Relaxed structures: Cmce P(010) on P3121 BeF2(10-11)

4 cells of P(010) on 2 of BeF2(10-11), with [001] along [1-210]; the film is strained by +2.9% and −1.5% in the plane and +0.6% along its normal. The learned potential PET-MAD placed the film on the substrate, for up to three pairs of terminations. DFT then relaxed up to 6 Å on each side of the interface, with the rest of the substrate held and the rest of the film rigid, and the same atoms of each slab alone.

The interface (36 Be, 72 F and 80 P atoms), relaxed in r2SCAN+rVV10:
188
Lattice="4.6128 0 0 0 12.946 0 0 0 57.6" pbc="T T F"
F 1.214 1.566 6.852
F 3.52 8.039 6.852
F 4.049 3.282 7.62
F 1.743 9.755 7.62
Be 0.357 2.03 7.903
F 2.042 4.867 7.9
Be 2.663 8.503 7.903
F 4.348 11.34 7.9
Be 1.129 6.015 8.173
Be 3.436 12.488 8.173
F 4.317 5.681 8.348
F 2.011 12.154 8.348
F 3.897 0.902 8.405
Be 3.434 4.388 8.428
F 1.59 7.375 8.405
Be 1.127 10.861 8.428
F 1.096 2.358 9.277
F 3.402 8.831 9.277
F 3.333 4.051 9.936
F 1.026 10.524 9.936
Be 1.071 1.998 10.758
F 1.613 5.654 10.786
Be 3.378 8.471 10.758
F 3.92 12.127 10.786
F 1.964 0.749 11.034
F 4.27 7.222 11.034
Be 2.484 4.405 11.171
Be 0.178 10.878 11.171
F 4.269 1.658 11.275
F 1.962 8.131 11.275
Be 3.38 0.438 11.551
F 1.569 3.231 11.556
Be 1.074 6.911 11.551
F 3.876 9.704 11.556
F 3.389 4.709 12.381
F 1.082 11.182 12.381
F 3.389 0.124 13.065
F 1.082 6.597 13.065
Be 3.361 4.422 13.905
Be 1.055 10.895 13.905
F 1.605 1.631 13.958
F 3.911 8.104 13.958
F 4.232 3.175 14.204
F 1.926 9.648 14.204
Be 2.503 0.413 14.295
Be 0.197 6.886 14.295
F 1.926 4.124 14.386
F 4.232 10.597 14.386
F 3.911 5.668 14.631
F 1.605 12.14 14.631
Be 1.055 2.876 14.685
Be 3.361 9.349 14.685
F 3.389 0.702 15.525
F 1.082 7.175 15.525
F 1.082 2.589 16.208
F 3.389 9.062 16.208
Be 3.361 0.415 17.048
Be 1.055 6.888 17.048
F 3.911 4.096 17.102
F 1.605 10.569 17.102
F 1.926 5.64 17.347
F 4.232 12.113 17.347
Be 0.197 2.878 17.438
Be 2.503 9.351 17.438
F 1.926 0.116 17.529
F 4.232 6.589 17.529
F 3.911 1.66 17.775
Be 3.361 5.342 17.828
F 1.605 8.133 17.775
Be 1.055 11.815 17.828
F 1.082 3.167 18.668
F 3.389 9.64 18.668
F 3.389 5.054 19.352
F 1.082 11.528 19.352
F 1.5 6.51 20.122
F 3.935 0.018 20.213
Be 1.089 2.831 20.173
Be 3.315 9.319 20.171
F 1.973 1.595 20.431
F 4.165 8.059 20.387
Be 2.45 5.37 20.538
F 1.875 9.007 20.634
Be 0.206 11.755 20.607
F 4.274 2.522 20.655
Be 3.399 1.267 20.937
F 1.633 4.085 20.941
Be 0.973 7.755 20.89
F 3.907 10.529 20.948
F 3.22 5.808 21.798
F 1.069 12.011 21.881
F 3.437 0.929 22.424
F 0.922 7.434 22.372
F 1.527 2.359 23.174
F 4.308 4.098 23.184
Be 3.4 5.372 23.272
Be 1.209 11.812 23.419
Be 1.087 3.72 23.474
Be 2.668 1.347 23.723
F 2.112 10.543 23.696
F 2.03 4.825 23.817
Be 0.452 7.621 23.869
F 4.118 8.931 23.869
F 4.427 11.45 24.034
F 1.829 0.067 24.109
F 4.076 6.414 24.119
Be 3.522 10.251 24.097
F 3.498 2.002 24.707
F 1.614 7.732 24.72
P 1.56 2.344 27.22
P 2.944 10.425 27.223
P 3.028 0.707 27.278
P 3.021 3.982 27.258
P 1.523 5.582 27.259
P 2.985 7.22 27.257
P 1.465 8.813 27.308
P 1.505 12.077 27.277
P 0.721 2.348 29.325
P 3.812 10.443 29.324
P 3.837 0.738 29.38
P 3.841 3.959 29.358
P 0.691 5.594 29.36
P 3.801 7.2 29.366
P 0.675 8.824 29.412
P 0.689 12.047 29.377
P 1.53 0.73 32.635
P 3.01 2.349 32.626
P 1.53 3.967 32.635
P 3.01 5.585 32.626
P 1.53 7.203 32.635
P 3.01 8.822 32.626
P 1.53 10.44 32.635
P 3.01 12.058 32.626
P 0.704 0.735 34.731
P 3.839 2.351 34.725
P 0.704 3.972 34.731
P 3.839 5.588 34.725
P 0.704 7.208 34.731
P 3.839 8.824 34.725
P 0.704 10.445 34.731
P 3.839 12.06 34.725
P 3.01 0.731 37.988
P 1.53 2.348 37.997
P 3.01 3.967 37.988
P 1.53 5.585 37.997
P 3.01 7.204 37.988
P 1.53 8.821 37.997
P 3.01 10.44 37.988
P 1.53 12.058 37.997
P 3.839 0.733 40.087
P 0.704 2.353 40.094
P 3.839 3.969 40.087
P 0.704 5.59 40.094
P 3.839 7.206 40.087
P 0.704 8.826 40.094
P 3.839 10.442 40.087
P 0.704 12.063 40.094
P 1.53 0.73 43.36
P 3.01 2.349 43.35
P 1.53 3.967 43.36
P 3.01 5.585 43.35
P 1.53 7.203 43.36
P 3.01 8.822 43.35
P 1.53 10.44 43.36
P 3.01 12.058 43.35
P 3.839 2.351 45.45
P 3.839 5.588 45.45
P 3.839 8.824 45.45
P 3.839 12.06 45.45
P 0.704 0.735 45.456
P 0.704 3.972 45.456
P 0.704 7.208 45.456
P 0.704 10.445 45.456
P 2.972 0.74 48.706
P 1.497 2.358 48.715
P 2.972 3.976 48.706
P 1.497 5.594 48.715
P 2.972 7.213 48.706
P 1.497 8.831 48.715
P 2.972 10.449 48.706
P 1.497 12.067 48.715
P 3.805 0.739 50.785
P 0.657 2.36 50.791
P 3.805 3.976 50.785
P 0.657 5.596 50.791
P 3.805 7.212 50.785
P 0.657 8.833 50.791
P 3.805 10.449 50.785
P 0.657 12.069 50.791

The slab of P3121 BeF2(10-11) alone (36 Be and 72 F atoms), relaxed in r2SCAN+rVV10:
108
Lattice="4.6128 0 0 0 12.946 0 0 0 32" pbc="T T F"
F 1.214 1.566 6.989
F 3.52 8.039 6.989
F 4.049 3.282 7.757
F 1.743 9.755 7.757
Be 0.357 2.03 8.04
F 2.042 4.867 8.038
Be 2.663 8.503 8.04
F 4.348 11.34 8.038
Be 1.129 6.015 8.311
Be 3.436 12.488 8.311
F 3.897 0.902 8.542
F 4.317 5.681 8.485
F 1.59 7.375 8.542
F 2.011 12.154 8.485
Be 3.434 4.388 8.566
Be 1.127 10.861 8.566
F 1.096 2.358 9.414
F 3.402 8.831 9.414
F 3.333 4.051 10.074
F 1.026 10.524 10.074
Be 1.071 1.998 10.895
F 1.613 5.654 10.924
Be 3.378 8.471 10.895
F 3.92 12.127 10.924
F 1.964 0.749 11.172
F 4.27 7.222 11.172
Be 2.484 4.405 11.309
Be 0.178 10.878 11.309
F 4.269 1.658 11.413
F 1.962 8.131 11.413
Be 3.38 0.438 11.688
F 1.569 3.231 11.694
Be 1.074 6.911 11.688
F 3.876 9.704 11.694
F 3.389 4.709 12.519
F 1.082 11.182 12.519
F 3.389 0.124 13.203
F 1.082 6.597 13.203
Be 3.361 4.422 14.042
Be 1.055 10.895 14.042
F 1.605 1.631 14.096
F 3.911 8.104 14.096
F 4.232 3.175 14.342
F 1.926 9.648 14.342
Be 2.503 0.413 14.432
Be 0.197 6.886 14.432
F 1.926 4.124 14.523
F 4.232 10.597 14.523
Be 1.055 2.876 14.822
F 3.911 5.668 14.769
Be 3.361 9.349 14.822
F 1.605 12.14 14.769
F 3.389 0.702 15.662
F 1.082 7.175 15.662
F 1.082 2.589 16.346
F 3.389 9.062 16.346
Be 3.361 0.415 17.186
F 3.911 4.096 17.239
Be 1.055 6.888 17.186
F 1.605 10.569 17.239
F 1.926 5.64 17.485
F 4.232 12.113 17.485
Be 0.197 2.878 17.576
Be 2.503 9.351 17.576
F 1.926 0.116 17.666
F 4.232 6.589 17.666
F 3.911 1.66 17.912
F 1.605 8.133 17.912
Be 3.361 5.342 17.966
Be 1.055 11.815 17.966
F 1.082 3.167 18.805
F 3.389 9.64 18.805
F 3.389 5.054 19.489
F 1.082 11.528 19.489
F 3.875 0.06 20.298
Be 1.063 2.855 20.322
F 1.569 6.533 20.297
Be 3.37 9.329 20.322
F 1.947 1.627 20.593
F 4.253 8.101 20.593
Be 2.482 5.358 20.699
Be 0.176 11.832 20.699
F 4.252 2.543 20.82
F 1.947 9.016 20.82
Be 3.366 1.287 21.1
F 1.613 4.108 21.085
Be 1.06 7.76 21.099
F 3.919 10.581 21.085
F 3.323 5.724 21.935
F 1.016 12.197 21.935
F 3.399 0.912 22.576
F 1.093 7.384 22.575
F 1.601 2.391 23.443
Be 3.436 5.38 23.444
F 3.908 8.864 23.443
Be 1.13 11.853 23.445
F 4.323 4.085 23.496
F 2.017 10.558 23.496
Be 1.127 3.741 23.708
Be 3.434 10.214 23.707
Be 2.678 1.269 23.955
F 2.04 4.891 23.971
Be 0.372 7.742 23.955
F 4.347 11.364 23.971
F 1.755 0.014 24.246
F 4.061 6.487 24.246
F 3.555 1.768 24.969
F 1.25 8.24 24.968

The strained slab of Cmce P(010) alone (80 P atoms), relaxed in r2SCAN+rVV10:
80
Lattice="4.6128 0 0 0 12.946 0 0 0 38.4" pbc="T T F"
P 3.05 0.747 7.425
P 1.572 2.365 7.431
P 3.05 3.983 7.425
P 1.572 5.602 7.43
P 3.05 7.22 7.425
P 1.572 8.838 7.43
P 3.05 10.457 7.425
P 1.572 12.075 7.431
P 3.876 0.747 9.531
P 0.747 2.365 9.537
P 3.875 3.984 9.531
P 0.748 5.601 9.537
P 3.876 7.22 9.53
P 0.748 8.838 9.537
P 3.876 10.456 9.53
P 0.748 12.074 9.537
P 1.695 0.739 12.79
P 3.175 2.358 12.781
P 1.695 3.976 12.79
P 3.175 5.595 12.781
P 1.695 7.212 12.79
P 3.175 8.831 12.781
P 1.695 10.449 12.79
P 3.175 12.068 12.781
P 0.868 0.744 14.886
P 4.003 2.36 14.88
P 0.868 3.981 14.886
P 4.003 5.597 14.88
P 0.868 7.217 14.886
P 4.003 8.833 14.88
P 0.868 10.454 14.886
P 4.003 12.07 14.88
P 3.175 0.74 18.143
P 3.175 3.976 18.143
P 3.175 7.213 18.143
P 3.175 10.449 18.143
P 1.695 2.358 18.152
P 1.695 5.594 18.152
P 1.695 8.831 18.152
P 1.695 12.067 18.152
P 4.003 0.742 20.243
P 0.868 2.363 20.249
P 4.003 3.979 20.243
P 0.868 5.599 20.249
P 4.003 7.215 20.243
P 0.868 8.836 20.249
P 4.003 10.452 20.243
P 0.868 12.072 20.249
P 1.695 0.739 23.515
P 3.175 2.358 23.505
P 1.695 3.976 23.515
P 3.175 5.595 23.505
P 1.695 7.212 23.515
P 3.175 8.831 23.505
P 1.695 10.449 23.515
P 3.175 12.068 23.505
P 0.868 0.744 25.611
P 4.003 2.36 25.605
P 0.868 3.981 25.611
P 4.003 5.597 25.605
P 0.868 7.217 25.611
P 4.003 8.833 25.605
P 0.868 10.454 25.611
P 4.003 12.07 25.605
P 3.136 0.749 28.861
P 1.661 2.367 28.87
P 3.136 3.985 28.861
P 1.661 5.604 28.87
P 3.136 7.222 28.861
P 1.661 8.84 28.87
P 3.136 10.458 28.861
P 1.661 12.076 28.87
P 3.969 0.749 30.939
P 0.822 2.369 30.946
P 3.969 3.985 30.939
P 0.822 5.606 30.946
P 3.969 7.222 30.939
P 0.822 8.842 30.946
P 3.969 10.458 30.939
P 0.822 12.079 30.946
